Relaxed point defects in PdGe64 (R-3m)

Each is one defect in a periodic cell, named by the atoms that it adds and removes. Nearby atoms may have rearranged, and its site needn't be the most stable one. Unless it was free, the lattice is the bulk crystal's, which may come from another functional.

Ga in place of one Ge atom (GaGe63Pd, charge -1), loosely relaxed in r2SCAN:
65
Lattice="8.0602 4.6536 6.5719 -8.0602 4.6536 6.5719 0 -9.3071 6.5719" pbc="T T T"
Ge -0.001 -2.35 2.859
Ge -2.018 1.153 2.871
Ge 2.018 1.173 2.873
Ge 0.003 -0.017 3.672
Ge 0.002 -0.016 6.141
Ge 0.029 -6.835 6.178
Ge -2.034 -3.477 6.156
Ge 2.025 -3.502 6.161
Ge -4.02 -0.005 6.17
Ge 4.02 -0.012 6.165
Ga -5.893 3.426 6.176
Ge 5.948 3.362 6.175
Ge -2.012 3.458 6.171
Ge 1.997 3.49 6.167
Ge -0.018 -4.568 7.033
Ge -2.021 -1.167 6.982
Ge 2.009 -1.18 6.974
Ge -3.99 2.289 7.039
Ge 0.002 2.308 6.972
Ge 3.952 2.291 7.031
Ge -4.048 -4.678 9.427
Ge 4.018 -4.669 9.428
Ge -6.04 -1.169 9.428
Ge 2.011 -1.177 9.442
Ge 6.044 -1.155 9.426
Ge -0.001 2.31 9.44
Ge -2.018 5.791 9.423
Ge 2.019 5.817 9.422
Ge -0.018 -4.657 9.493
Ge -2.019 -1.173 9.453
Ge -4.011 2.307 9.486
Ge 4.021 2.321 9.485
Ge 4.035 -2.34 10.244
Ge 0.006 4.641 10.249
Ge -2.042 -5.835 10.278
Ge 2.007 -5.826 10.283
Ge -4.039 -2.35 10.253
Ge -0.008 -2.327 10.295
Ge -6.05 1.15 10.269
Ge -2.007 1.145 10.302
Ge 2.004 1.144 10.28
Ge 6.052 1.162 10.27
Ge -4.038 4.647 10.273
Ge 4.024 4.659 10.275
Ge -4.029 -2.333 12.719
Ge 4.028 -2.332 12.705
Ge 2.01 1.138 12.747
Ge 0.004 4.626 12.714
Ge -0.009 -2.321 12.759
Ge -2.005 1.159 12.761
Ge -2.024 -3.515 13.535
Ge 2.013 -3.495 13.54
Ge -4.02 -0.013 13.538
Ge 4.037 -0.012 13.544
Ge -2.014 3.49 13.537
Ge 2.023 3.472 13.539
Ge -6.01 -3.472 13.574
Ge 6.003 -3.505 13.563
Ge -0.01 -0.004 13.613
Ge 0.031 6.913 13.56
Ge 0.008 -0.016 16.09
Ge -2.057 -1.205 16.843
Ge 2.038 -1.2 16.878
Ge -0.004 2.361 16.852
Pd 0.004 -0.015 19.16

Ga in place of one Ge atom (GaGe63Pd, atomic moments summing to 0.7 μB), loosely relaxed in r2SCAN:
65
Lattice="8.0602 4.6536 6.5719 -8.0602 4.6536 6.5719 0 -9.3071 6.5719" pbc="T T T"
Ge 0.002 -2.349 2.872
Ge -2.019 1.174 2.88
Ge 2.021 1.182 2.888
Ge 0.002 -0.009 3.669
Ge -0.038 -6.824 6.14
Ge -0.001 -0.003 6.135
Ga -5.903 3.381 6.145
Ge 5.971 3.382 6.145
Ge -2.025 -3.485 6.156
Ge 2.04 -3.478 6.158
Ge -4.025 0.012 6.167
Ge 4.026 0.006 6.167
Ge -1.994 3.481 6.166
Ge 2.013 3.492 6.17
Ge 0.019 -4.559 7.046
Ge -2.012 -1.16 6.985
Ge 2.011 -1.157 6.974
Ge 0.011 2.318 6.972
Ge 3.983 2.311 7.039
Ge -3.959 2.318 7.052
Ge -4.045 -4.672 9.425
Ge 4.021 -4.66 9.423
Ge -6.041 -1.153 9.428
Ge -2.024 -1.163 9.449
Ge 2.008 -1.16 9.436
Ge 6.036 -1.144 9.416
Ge 0.004 2.316 9.436
Ge -2.02 5.805 9.414
Ge 2.019 5.827 9.412
Ge -0.008 -4.645 9.499
Ge -4.007 2.324 9.494
Ge 4.035 2.341 9.491
Ge -4.041 -2.343 10.241
Ge 4.032 -2.328 10.231
Ge 0.008 4.653 10.232
Ge -2.033 -5.815 10.279
Ge 2.019 -5.807 10.291
Ge -0.004 -2.306 10.29
Ge -6.039 1.162 10.274
Ge -1.996 1.155 10.301
Ge 2.017 1.162 10.277
Ge 6.056 1.167 10.276
Ge -4.026 4.665 10.283
Ge 4.026 4.678 10.278
Ge -4.028 -2.322 12.7
Ge -0.008 -2.308 12.749
Ge 3.995 -2.323 12.685
Ge 2.013 1.156 12.738
Ge -0.01 4.621 12.69
Ge -1.997 1.162 12.755
Ge -2.02 -3.495 13.532
Ge 2.001 -3.493 13.537
Ge -4.015 -0.004 13.538
Ge 4.043 -0.002 13.547
Ge -2.02 3.491 13.535
Ge 2.024 3.493 13.542
Ge -5.988 -3.461 13.598
Ge 5.989 -3.44 13.578
Ge 0.004 0.007 13.608
Ge 0.073 6.894 13.579
Ge 0.012 0.002 16.079
Ge -2.039 -1.187 16.827
Ge -0.011 2.376 16.828
Ge 2.037 -1.188 16.863
Pd 0.018 0.007 19.352

One Pd vacancy (Ge64), relaxed in r2SCAN:
64
Lattice="8.0602 4.6536 6.5719 -8.0602 4.6536 6.5719 0 -9.3071 6.5719" pbc="T T T"
Ge 0 -2.327 2.876
Ge -2.015 1.163 2.876
Ge 2.015 1.163 2.876
Ge 0 0 3.696
Ge 0 -6.98 6.162
Ge -2.015 -3.49 6.163
Ge 2.015 -3.49 6.163
Ge -4.03 0 6.163
Ge 0 0 6.161
Ge 4.03 0 6.163
Ge -6.045 3.49 6.162
Ge -2.015 3.49 6.163
Ge 2.015 3.49 6.163
Ge 6.045 3.49 6.162
Ge 0 -4.654 6.983
Ge -2.015 -1.163 6.982
Ge 2.015 -1.163 6.982
Ge -4.03 2.327 6.983
Ge 0 2.327 6.982
Ge 4.03 2.327 6.983
Ge -4.03 -4.654 9.447
Ge 0 -4.654 9.449
Ge 4.03 -4.654 9.447
Ge -6.045 -1.163 9.447
Ge -2.015 -1.163 9.448
Ge 2.015 -1.163 9.448
Ge 6.045 -1.163 9.447
Ge -4.03 2.327 9.449
Ge 0 2.327 9.448
Ge 4.03 2.327 9.449
Ge -2.015 5.817 9.447
Ge 2.015 5.817 9.447
Ge -2.015 -5.817 10.269
Ge 2.015 -5.817 10.269
Ge -4.03 -2.327 10.267
Ge 0 -2.327 10.268
Ge 4.03 -2.327 10.267
Ge -6.045 1.163 10.269
Ge -2.015 1.163 10.268
Ge 2.015 1.163 10.268
Ge 6.045 1.163 10.269
Ge -4.03 4.654 10.269
Ge 0 4.654 10.267
Ge 4.03 4.654 10.269
Ge -4.03 -2.327 12.732
Ge 0 -2.327 12.733
Ge 4.03 -2.327 12.732
Ge -2.015 1.163 12.733
Ge 2.015 1.163 12.733
Ge 0 4.654 12.732
Ge -6.045 -3.49 13.554
Ge -2.015 -3.49 13.553
Ge 2.015 -3.49 13.553
Ge 6.045 -3.49 13.554
Ge -4.03 0 13.553
Ge 0 0 13.554
Ge 4.03 0 13.553
Ge -2.015 3.49 13.553
Ge 2.015 3.49 13.553
Ge 0 6.98 13.554
Ge 0 0 16.02
Ge -2.015 -1.163 16.84
Ge 2.015 -1.163 16.84
Ge 0 2.327 16.84

One interstitial N atom (Ge64NPd), relaxed in r2SCAN with the lattice free:
66
Lattice="8.1778 4.6436 6.6655 -8.0797 4.6158 6.565 0.025 -9.2649 6.6191" pbc="T T T"
Ge 0.033 -2.329 2.94
Ge -2.014 1.173 2.896
Ge 2.125 1.097 2.98
Ge 0.033 0.009 3.716
Ge -6.343 3.036 5.802
Ge -0.16 -6.767 6.099
Ge 2.095 -3.453 6.221
Ge -2.01 -3.436 6.208
Ge 0.034 -0.011 6.196
Ge -4.075 0.169 6.207
Ge 2.138 3.447 6.17
Ge -1.757 3.502 6.212
Ge 6.049 3.518 6.202
Ge 4.117 0.023 6.288
N -4.925 3.707 6.748
Ge -2.043 -1.087 7.011
Ge 2.073 -1.135 7.048
Ge 0.176 2.292 7.04
Ge 0.053 -4.547 7.07
Ge 4.111 2.341 7.118
Ge -3.679 2.441 7.227
Ge 2.098 5.745 9.402
Ge -3.996 -4.648 9.501
Ge 0.064 -4.644 9.536
Ge 4.111 -4.631 9.517
Ge -6.036 -1.158 9.471
Ge -1.974 -1.178 9.488
Ge 2.086 -1.143 9.52
Ge 6.134 -1.123 9.511
Ge 0.098 2.298 9.519
Ge -1.952 5.777 9.489
Ge -3.901 2.286 9.644
Ge 4.144 2.366 9.592
Ge 2.106 -5.818 10.324
Ge -4.011 -2.323 10.313
Ge 0.064 -2.31 10.336
Ge 4.121 -2.299 10.327
Ge -5.997 1.151 10.316
Ge 0.081 4.634 10.308
Ge -1.962 -5.79 10.367
Ge -1.901 1.112 10.385
Ge 2.125 1.174 10.378
Ge 6.166 1.18 10.402
Ge -3.936 4.622 10.412
Ge 4.123 4.703 10.392
Ge -3.946 -2.35 12.781
Ge 0.095 -2.28 12.807
Ge 4.057 -2.265 12.792
Ge -1.946 1.105 12.827
Ge 0.027 4.556 12.784
Ge 2.132 1.215 12.851
Pd -7.883 -4.474 13.163
Ge 2.089 -3.504 13.575
Ge -1.896 -3.445 13.631
Ge -3.985 -0.038 13.617
Ge 0.102 0.036 13.642
Ge -1.982 3.423 13.626
Ge 6.048 -3.364 13.71
Ge 4.151 0.037 13.689
Ge 2.122 3.551 13.665
Ge -0.087 6.831 13.712
Ge -5.614 -3.861 13.754
Ge 0.05 0.031 16.092
Ge 2.084 -1.185 16.729
Ge -1.949 -1.165 16.919
Ge 0.073 2.367 16.899

One interstitial B atom (BGe64Pd), relaxed in r2SCAN with the lattice free:
66
Lattice="8.1622 4.706 6.6712 -8.0244 4.6661 6.5304 0.0343 -9.3297 6.5709" pbc="T T T"
Ge 0.054 -2.328 2.936
Ge -1.733 1.295 2.93
Ge 2.124 1.183 2.957
Ge 0.138 -0.007 3.789
Ge -3.963 0.032 6.097
Ge 6.006 3.187 6.099
Ge -5.904 3.473 6.141
Ge -1.962 -3.458 6.169
Ge 2.12 -3.431 6.198
Ge 0.074 0.019 6.22
Ge 4.106 -0.029 6.242
Ge -1.936 3.54 6.208
Ge 2.077 3.536 6.215
Ge 0.149 -6.781 6.406
Ge -1.968 -1.128 6.992
Ge 2.076 -1.13 7.015
Ge -3.915 2.327 7.021
Ge 0.075 2.359 7.026
Ge 0.102 -4.452 7.091
Ge 4.001 2.253 7.108
B -1.218 -7.788 7.548
Ge -3.942 -4.663 9.438
Ge -6.007 -1.164 9.447
Ge -1.89 5.827 9.426
Ge 0.105 -4.564 9.547
Ge 4.106 -4.636 9.471
Ge -1.938 -1.123 9.462
Ge 2.081 -1.067 9.452
Ge -3.932 2.352 9.487
Ge 0.116 2.376 9.495
Ge 2.189 5.89 9.485
Ge 6.176 -1.114 9.554
Ge 4.175 2.414 9.559
Ge -3.958 -2.316 10.233
Ge 4.082 -2.261 10.175
Ge 2.109 -5.801 10.32
Ge -1.904 -5.748 10.339
Ge 0.092 -2.234 10.336
Ge -5.953 1.17 10.27
Ge -1.904 1.203 10.311
Ge 2.143 1.241 10.348
Ge -3.891 4.685 10.306
Ge 0.155 4.718 10.282
Ge 4.288 4.796 10.259
Ge 6.182 1.218 10.374
Ge 3.857 -2.173 12.59
Ge -3.913 -2.296 12.698
Ge 0.046 -2.242 12.804
Ge -1.88 1.206 12.785
Ge 2.159 1.222 12.825
Ge 0.145 4.675 12.753
Ge 5.457 -3.826 13.21
Ge -3.912 0.03 13.544
Ge -5.862 -3.474 13.599
Ge -1.933 -3.468 13.556
Ge 2.021 -3.453 13.594
Ge 4.189 0.054 13.635
Ge -1.872 3.532 13.611
Ge 2.176 3.56 13.625
Ge 0.133 0.075 13.671
Ge 0.211 6.952 13.679
Ge 0.15 0.073 16.162
Ge -1.904 -1.181 16.77
Ge 2.2 -1.122 16.911
Ge 0.131 2.406 17.061
Pd -0.016 0.031 19.527
